Relaxed structures: Pm-3n V3Sb(110) on P21/m ZrTe3(001)

2 cells of V3Sb(110) on 3 of ZrTe3(001), with [1-10] along [1-10]; the film is strained by +4.6% and −0.7% in the plane and −1.3% along its normal. The learned potential PET-MAD placed the film on the substrate, for up to three pairs of terminations. DFT then relaxed up to 6 Å on each side of the interface, with the rest of the substrate held and the rest of the film rigid, and the same atoms of each slab alone.

The interface (16 Sb, 36 Te, 48 V and 12 Zr atoms), relaxed in r2SCAN+rVV10:
112
Lattice="3.9717 5.9159 0 -7.9433 5.9159 0 0 0 44.8" pbc="T T F"
Te -2.98 3.787 6.733
Te 0.992 3.787 6.733
Te -6.947 6.913 6.684
Te -2.975 6.913 6.684
Te 0.996 6.913 6.684
Te -2.98 9.703 6.733
Zr -0.992 2.375 8.4
Zr -4.963 8.291 8.4
Zr -0.992 8.291 8.4
Te -4.964 5.337 9.545
Te -0.992 5.337 9.545
Te 2.979 5.337 9.545
Te -2.979 2.366 10.604
Te 0.993 2.366 10.604
Te -2.979 8.283 10.604
Zr -6.95 5.329 11.741
Zr -2.979 5.329 11.741
Zr 0.993 5.329 11.741
Te -4.965 3.914 13.406
Te -0.993 3.914 13.406
Te -4.965 9.83 13.406
Te -0.993 0.789 13.479
Te -4.965 6.705 13.479
Te -0.993 6.705 13.479
Te -2.979 2.373 16.781
Te 0.993 2.372 16.781
Te -2.979 8.288 16.781
Te -2.979 5.163 16.854
Te 0.993 5.163 16.854
Te -2.979 11.079 16.854
Zr -4.965 3.748 18.52
Zr -0.993 3.748 18.52
Zr -4.965 9.664 18.52
Te -0.995 0.76 19.638
Te -4.978 6.681 19.616
Te -0.937 6.664 19.601
Te -2.978 3.652 20.695
Te 1.019 3.667 20.779
Te -2.994 9.634 20.773
Zr -2.951 6.478 21.648
Zr 1.009 6.49 21.762
Zr -6.949 6.572 21.766
Te -0.987 7.878 23.26
Te -1.045 1.969 23.369
Te -4.828 7.698 23.483
Te -2.842 4.809 24.092
Te -6.806 5.077 24.411
Te 0.921 4.541 24.555
V -0.932 9.396 25.431
V 2.783 6.323 25.499
V -0.891 6.414 25.46
V -4.707 9.404 25.456
V -5.003 6.56 26.23
V -1.148 3.525 26.258
V 0.916 2.223 26.357
V -3.068 5.126 26.593
V -2.443 7.93 27.033
V -3.606 10.989 27.036
V 1.495 5.053 27.128
V 0.335 7.976 27.064
Sb -1.091 1.356 28.003
Sb -5.105 4.283 28.018
Sb -4.951 8.736 28.009
Sb -0.981 5.763 28.065
V 0.437 3.504 28.766
V -2.524 3.569 28.799
V -3.545 6.505 28.784
V -6.48 6.571 28.778
V 2.923 5.037 29.647
V 0.949 6.524 29.733
V -1.05 7.992 29.668
V -3.039 9.482 29.742
V -5.585 7.985 30.538
V -0.505 2.086 30.551
V -4.484 5.04 30.559
V -1.615 5.023 30.571
Sb -3.041 2.82 31.379
Sb 0.93 4.299 31.378
Sb -7.013 5.778 31.379
Sb -3.041 7.257 31.378
V -0.527 6.519 32.214
V 2.387 6.515 32.212
V -4.499 9.477 32.214
V -1.584 9.473 32.212
V 0.93 2.081 33.053
V -1.055 3.559 33.124
V -3.041 5.039 33.053
V -5.027 6.517 33.124
V 1.468 5.05 33.975
V -2.504 8.008 33.975
V 0.392 7.983 33.975
V -3.58 10.941 33.975
Sb -1.056 1.343 34.769
Sb -5.028 4.301 34.769
Sb -1.057 5.774 34.77
Sb -5.028 8.732 34.77
V 0.371 3.512 35.653
V -2.487 3.607 35.654
V -3.601 6.47 35.653
V -6.458 6.565 35.654
V 2.916 5.037 36.393
V -1.055 7.995 36.393
V 0.93 6.515 36.479
V -3.042 9.473 36.479
V -0.557 2.072 37.323
V -4.529 5.03 37.323
V -1.556 5.046 37.323
V -5.527 8.004 37.323
Sb -3.06 2.825 38.196
Sb 0.949 4.287 38.197
Sb -7.031 5.783 38.196
Sb -3.022 7.245 38.197

The strained slab of Pm-3n V3Sb(110) alone (16 Sb and 48 V atoms), relaxed in r2SCAN+rVV10:
64
Lattice="3.9717 5.9159 0 -7.9433 5.9159 0 0 0 25.92" pbc="T T F"
V -0.551 6.436 6.607
V 2.59 6.548 6.606
V -4.551 9.396 6.606
V -1.393 9.494 6.606
V 0.97 2.068 7.475
V -0.985 3.53 7.505
V -2.999 5.013 7.477
V -4.978 6.488 7.506
V 1.523 5.068 7.925
V 0.437 7.921 7.941
V -2.444 8.027 7.925
V -3.537 10.876 7.935
Sb -1.034 1.27 9.133
Sb -5.006 4.226 9.129
Sb -0.978 5.794 9.125
Sb -4.952 8.754 9.126
V 0.427 3.501 9.869
V -2.439 3.565 9.872
V -6.407 6.517 9.87
V -3.542 6.462 9.865
V 2.964 5.01 10.763
V 0.979 6.492 10.836
V -1.005 7.968 10.761
V -2.992 9.448 10.833
V -0.454 2.088 11.641
V -4.426 5.046 11.638
V -1.561 4.98 11.636
V -5.533 7.94 11.637
Sb -2.993 2.794 12.461
Sb 0.978 4.273 12.46
Sb -6.965 5.752 12.461
Sb -2.993 7.231 12.46
V -0.479 6.493 13.296
V 2.435 6.489 13.293
V -1.536 9.447 13.293
V -4.451 9.451 13.296
V 0.978 2.055 14.134
V -2.993 5.013 14.134
V -1.007 3.534 14.206
V -4.979 6.492 14.206
V 1.516 5.025 15.056
V -2.456 7.983 15.056
V 0.439 7.957 15.056
V -3.532 10.915 15.056
Sb -1.008 1.317 15.85
Sb -4.98 4.276 15.85
Sb -1.009 5.748 15.852
Sb -4.98 8.706 15.852
V 0.419 3.487 16.734
V -2.439 3.582 16.735
V -3.553 6.445 16.734
V -6.41 6.54 16.735
V 2.964 5.011 17.475
V -1.007 7.969 17.475
V 0.978 6.49 17.561
V -2.994 9.448 17.561
V -0.509 2.047 18.405
V -4.481 5.005 18.405
V -1.508 5.02 18.404
V -5.479 7.978 18.404
Sb -3.012 2.799 19.277
Sb 0.997 4.261 19.278
Sb -6.983 5.757 19.277
Sb -2.974 7.219 19.278
